Relaxed crystal structures

Co2Ni3Be (P4/mmm), relaxed in r2SCAN:
{"group": "P4/mmm", "cell": {"a": 2.461, "c": 9.904}, "sites": [["Be", "1a", 0, 0, 0], ["Ni", "2h", 0.5, 0.5, 0.1412], ["Co", "2g", 0, 0, 0.3201], ["Ni", "1d", 0.5, 0.5, 0.5]]}

Co2Ni2PtBe (P4/mmm), relaxed in r2SCAN:
{"group": "P4/mmm", "cell": {"a": 2.584, "c": 9.871}, "sites": [["Be", "1a", 0, 0, 0], ["Ni", "2h", 0.5, 0.5, 0.1336], ["Co", "2g", 0, 0, 0.3053], ["Pt", "1d", 0.5, 0.5, 0.5]]}

YCo3Ni2 (P6/mmm), relaxed in PBEsol:
{"group": "P6/mmm", "cell": {"a": 4.784, "c": 3.962}, "sites": [["Y", "1a", 0, 0, 0], ["Ni", "2c", "1/3", "2/3", 0], ["Co", "3g", 0.5, 0, 0.5]]}
